Relaxed surfaces of CaMg5Ni2O8 (I4/mmm)

Miller indices refer to the conventional cell with roughly a = 6.0 Å, c = 8.6 Å. A slab's termination, or an adsorbate's site, needn't be the most stable one. Unless it was free, the lattice is the bulk crystal's, which may come from another functional.

A (001) slab (3 Ca, 15 Mg, 6 Ni and 24 O atoms), relaxed in r2SCAN+rVV10+U with the first 16 atoms held:
48
Lattice="6.0358 0 0 0 6.0358 0 0 0 25.802" pbc="T T F"
Mg 0 0 11.792
Ni 3.018 0 11.792
O 1.444 1.444 11.792
O 4.592 1.444 11.792
Ni 0 3.018 11.792
Ca 3.018 3.018 11.792
O 1.444 4.592 11.792
O 4.592 4.592 11.792
O 0 0 13.855
O 3.018 0 13.933
Mg 1.509 1.509 13.933
Mg 4.527 1.509 13.933
O 0 3.018 13.933
Mg 1.509 4.527 13.933
Mg 4.527 4.527 13.933
O 3.018 3.018 14.01
Ca 0 0 7.223
O 1.575 1.575 7.555
O 4.461 1.575 7.555
Mg 3.018 3.018 7.589
O 1.575 4.461 7.555
O 4.461 4.461 7.555
Ni 3.018 0 7.652
Ni 0 3.018 7.652
O 0 0 9.645
O 3.018 3.018 9.601
O 3.018 0 9.689
Mg 1.491 1.491 9.652
Mg 4.545 1.491 9.652
O 0 3.018 9.688
Mg 1.491 4.545 9.652
Mg 4.545 4.545 9.652
Ca 0 0 16.088
Ni 3.018 0 16.068
O 1.577 1.577 16.064
O 4.459 1.577 16.064
Ni 0 3.018 16.068
Mg 3.018 3.018 16.066
O 1.577 4.459 16.064
O 4.459 4.459 16.064
O 3.018 0 18.163
Mg 1.527 1.526 18.159
Mg 4.509 1.526 18.159
O 0 3.018 18.163
O 3.018 3.018 18.246
Mg 1.527 4.509 18.159
Mg 4.509 4.509 18.159
O 0 0 18.351

A (110) slab (3 Ca, 15 Mg, 6 Ni and 24 O atoms), relaxed in r2SCAN+rVV10+U:
48
Lattice="6.0456 0 0 -0.0196 6.0456 0 0 0 27.8238" pbc="T T F"
O 2.984 3.029 7.474
Mg 4.039 1.57 7.601
Ni 3.886 4.525 7.606
O 3.078 0.033 7.658
Ca 0.112 6.017 9.394
O 4.619 1.622 9.512
Mg 2.968 3.033 9.644
O 4.528 4.454 9.56
Mg 2.967 6.026 9.701
O 1.6 1.567 9.797
Mg 0.101 3.021 9.827
O 1.564 4.456 9.813
O 3.125 3.01 11.692
Ni 1.559 1.495 11.803
Mg 4.602 1.486 11.778
O 0.02 3.018 11.844
Ni 4.578 4.537 11.778
Mg 1.532 4.56 11.814
O 0.004 6.039 11.782
O 3.088 6.042 11.785
O 1.496 1.428 13.912
O 4.643 1.437 13.912
Mg 0.03 3.012 13.912
Ca 3.074 3.014 13.912
O 1.496 4.6 13.912
O 4.64 4.603 13.912
Mg 0.024 6.044 13.912
Mg 3.078 6.045 13.912
Ni 1.559 1.495 16.021
Mg 4.603 1.486 16.046
O 0.02 3.018 15.98
Ni 4.578 4.538 16.047
Mg 1.532 4.56 16.01
O 0.004 6.04 16.042
O 3.088 6.043 16.039
O 3.125 3.01 16.132
O 1.6 1.568 18.026
Mg 0.101 3.021 17.997
O 1.563 4.456 18.011
Mg 2.967 6.026 18.122
Mg 2.967 3.034 18.18
O 4.619 1.622 18.312
O 4.528 4.455 18.264
Ca 0.112 6.018 18.431
O 3.075 0.032 20.165
Mg 4.037 1.569 20.223
Ni 3.885 4.525 20.216
O 2.983 3.03 20.349

A (114) slab (6 Ca, 30 Mg, 12 Ni and 48 O atoms), relaxed in r2SCAN+rVV10+U with the first 32 atoms held:
96
Lattice="8.5359 0 0 4.2679 9.5496 0 0 0 25.6553" pbc="T T F"
O 4.268 3.909 11.337
O 8.536 3.746 11.419
Ni 2.134 3.827 11.378
Ni 6.402 3.827 11.378
Mg 4.268 8.602 11.378
O 6.402 8.602 11.378
Mg 8.536 8.602 11.378
O 10.67 8.602 11.378
O 2.042 1.92 12.335
Ca 4.268 1.92 12.335
O 6.493 1.92 12.335
Mg 8.536 1.92 12.335
O 4.268 6.66 12.266
Mg 6.402 6.695 12.335
Mg 10.67 6.695 12.335
O 8.536 6.729 12.404
Ni 2.134 0.012 13.292
Ni 6.402 0.012 13.292
O 8.536 0.094 13.251
Mg 4.268 4.787 13.292
O 6.402 4.787 13.292
Mg 8.536 4.787 13.292
O 10.67 4.787 13.292
O 8.536 9.48 13.333
O 8.536 2.845 14.18
Mg 2.134 2.88 14.249
Mg 6.402 2.88 14.249
Ca 4.268 7.655 14.249
O 6.493 7.655 14.249
Mg 8.536 7.655 14.249
O 10.578 7.655 14.249
O 4.268 2.915 14.318
O 4.268 1.817 7.648
O 8.541 1.947 7.556
O 6.366 6.571 7.645
O 10.706 6.571 7.645
Ni 2.177 1.799 7.736
Ni 6.353 1.799 7.736
Mg 8.536 6.523 7.674
Mg 4.268 6.435 7.752
Ca 4.268 9.468 8.257
O 8.536 4.742 8.471
O 2.234 0.031 8.578
O 6.301 0.032 8.578
Mg 4.267 0.07 8.598
O 4.268 4.729 8.604
Mg 2.153 4.806 8.622
Mg 6.383 4.807 8.622
O 8.536 7.729 9.318
O 2.131 2.89 9.434
Mg 4.267 2.887 9.39
O 6.406 2.89 9.433
Mg 8.536 2.863 9.353
Ni 6.394 7.654 9.4
Ni 10.678 7.654 9.4
O 4.268 7.551 9.466
Mg 2.09 0.936 10.45
O 4.268 0.918 10.395
Mg 6.445 0.936 10.45
O 8.536 0.945 10.426
Ca 8.536 5.738 10.448
Mg 4.268 5.725 10.466
O 6.309 5.726 10.471
O 10.763 5.727 10.471
Mg 8.536 0.988 15.131
O 8.536 5.799 15.113
O 2.135 0.944 15.152
Mg 4.268 0.943 15.21
O 6.401 0.944 15.152
O 4.268 5.621 15.197
Ni 6.4 5.747 15.152
Ni 10.672 5.747 15.152
O 2.235 3.793 16.261
Mg 4.268 3.79 16.266
O 6.301 3.793 16.261
Ca 8.536 3.836 16.298
O 4.268 8.578 16.299
Mg 6.412 8.607 16.263
O 8.536 8.596 16.253
Mg 10.659 8.607 16.263
Mg 8.536 6.687 16.942
Ni 2.13 1.836 16.995
Ni 6.406 1.836 16.995
O 8.536 1.805 16.985
O 4.268 1.906 17.023
Mg 4.268 6.642 16.966
O 6.395 6.706 16.963
O 10.677 6.706 16.963
Mg 8.536 0.166 17.943
Mg 6.352 5.018 17.938
Mg 10.719 5.018 17.938
O 2.01 0.156 18.043
O 6.526 0.156 18.043
O 4.268 4.994 18.057
O 8.536 5.12 18.149
Ca 4.268 0.18 18.31

A (310) slab (6 Ca, 30 Mg, 12 Ni and 48 O atoms), relaxed in r2SCAN+rVV10+U with the first 32 atoms held:
96
Lattice="8.5636 0 0 -4.2818 9.5434 0 0 0 25.6405" pbc="T T F"
O 4.282 1.827 11.327
Mg 2.141 1.909 11.368
Mg 6.423 1.909 11.368
O 0 1.991 11.409
O -2.141 6.68 11.368
Ni 0 6.68 11.368
O 2.141 6.68 11.368
Ni 4.282 6.68 11.368
O 0 8.63 12.241
Mg 0 3.817 12.323
O 2.063 3.817 12.323
Ca 4.282 3.817 12.323
O 6.5 3.817 12.323
Mg -2.141 8.589 12.323
Mg 2.141 8.589 12.323
O 4.282 8.548 12.404
O 0 5.644 13.236
Ni 0 0.954 13.277
O 2.141 0.954 13.277
Ni 4.282 0.954 13.277
O 6.423 0.954 13.277
Mg -2.141 5.726 13.277
Mg 2.141 5.726 13.277
O 4.282 5.808 13.318
O 0 2.904 14.149
Mg 2.141 2.863 14.231
Mg 6.423 2.863 14.231
O -2.218 7.635 14.231
Ca 0 7.635 14.231
O 2.218 7.635 14.231
Mg 4.282 7.635 14.231
O 4.282 2.822 14.313
O 0 3.759 7.534
O 4.282 3.864 7.618
Mg 2.2 3.896 7.727
Mg 6.364 3.896 7.727
O -2.101 8.726 7.683
O 2.101 8.726 7.683
Ni 4.282 8.769 7.712
Ni 0 8.82 7.755
Ca 0 5.808 8.238
O 0 1.008 8.434
Mg 2.171 0.915 8.623
Mg 6.393 0.915 8.623
O 4.282 0.998 8.597
Mg 4.282 5.647 8.576
O -2.227 5.676 8.573
O 2.227 5.676 8.573
O 4.282 7.546 9.31
O 2.139 2.818 9.427
O 6.425 2.818 9.427
Ni 0 2.876 9.366
Ni 4.282 2.859 9.416
Mg -2.138 7.588 9.379
Mg 2.138 7.588 9.379
O 0 7.715 9.461
Mg -2.093 4.797 10.439
O 0 4.788 10.425
Mg 2.093 4.797 10.439
O 4.282 4.827 10.377
Ca 4.282 9.537 10.438
O 2.222 0.005 10.471
Mg 4.282 0.003 10.455
O 6.342 0.005 10.471
O -2.145 4.788 15.127
Ni 0 4.768 15.136
O 2.145 4.788 15.127
Mg -2.142 9.533 15.116
Mg 2.142 9.533 15.116
O 4.282 9.495 15.093
O 4.282 0.136 15.184
Ni 4.282 4.801 15.189
Mg -2.152 6.705 16.243
Mg 2.152 6.705 16.243
O 4.282 6.726 16.192
Ca 0 1.899 16.272
O 2.233 1.948 16.268
O 6.331 1.948 16.268
Mg 4.282 1.957 16.25
O 0 6.717 16.27
O -2.137 8.597 16.93
O 2.137 8.597 16.93
O 0 3.924 16.987
Mg 2.156 3.927 16.958
O 4.282 3.86 17.025
Mg 6.408 3.927 16.958
Ni 0 8.638 16.95
Ni 4.282 8.626 16.952
Mg 2.205 0.694 17.927
Mg 6.359 0.694 17.927
Mg 0 5.608 17.92
O 4.282 0.751 18.034
O -2.023 5.607 18.013
O 2.023 5.607 18.013
O 0 0.62 18.151
Ca 4.282 5.693 18.265

A (001) slab (5 Ca, 25 Mg, 10 Ni and 40 O atoms), relaxed in r2SCAN+rVV10+U with the first 32 atoms held:
80
Lattice="6.0358 0 0 0 6.0358 0 0 0 34.3656" pbc="T T F"
O 0 0 13.855
O 3.018 0 13.933
Mg 1.509 1.509 13.933
Mg 4.527 1.509 13.933
O 0 3.018 13.933
Mg 1.509 4.527 13.933
Mg 4.527 4.527 13.933
O 3.018 3.018 14.01
Ca 0 0 16.074
Ni 3.018 0 16.074
O 1.574 1.574 16.074
O 4.462 1.574 16.074
Ni 0 3.018 16.074
Mg 3.018 3.018 16.074
O 1.574 4.462 16.074
O 4.462 4.462 16.074
O 3.018 3.018 18.137
O 3.018 0 18.215
Mg 1.509 1.509 18.215
Mg 4.527 1.509 18.215
O 0 3.018 18.215
Mg 1.509 4.527 18.215
Mg 4.527 4.527 18.215
O 0 0 18.292
Mg 0 0 20.355
Ni 3.018 0 20.355
O 1.444 1.444 20.355
O 4.592 1.444 20.355
Ni 0 3.018 20.355
Ca 3.018 3.018 20.355
O 1.444 4.592 20.355
O 4.592 4.592 20.355
Ca 0 0 7.225
O 1.575 1.575 7.558
O 4.461 1.575 7.558
Mg 3.018 3.018 7.591
O 1.575 4.461 7.558
O 4.461 4.461 7.558
Ni 3.018 0 7.657
Ni 0 3.018 7.657
O 0 0 9.644
O 3.018 3.018 9.604
O 3.018 0 9.695
Mg 1.491 1.491 9.654
Mg 4.545 1.491 9.654
O 0 3.018 9.695
Mg 1.491 4.545 9.654
Mg 4.545 4.545 9.654
Mg 0 0 11.785
Ni 3.018 0 11.805
O 1.44 1.44 11.794
O 4.596 1.44 11.794
Ni 0 3.018 11.805
Ca 3.018 3.018 11.79
O 1.44 4.596 11.794
O 4.596 4.596 11.794
O 0 0 22.426
O 3.018 0 22.488
Mg 1.508 1.508 22.491
Mg 4.528 1.508 22.491
O 0 3.018 22.488
Mg 1.508 4.528 22.491
Mg 4.528 4.528 22.491
O 3.018 3.018 22.57
Ni 3.018 0 24.628
O 1.577 1.577 24.624
O 4.459 1.577 24.624
Ni 0 3.018 24.628
Mg 3.018 3.018 24.625
O 1.577 4.459 24.624
O 4.459 4.459 24.624
Ca 0 0 24.652
O 3.018 0 26.724
Mg 1.527 1.527 26.72
Mg 4.509 1.527 26.72
O 0 3.018 26.723
Mg 1.527 4.509 26.72
Mg 4.509 4.509 26.72
O 3.018 3.018 26.807
O 0 0 26.913
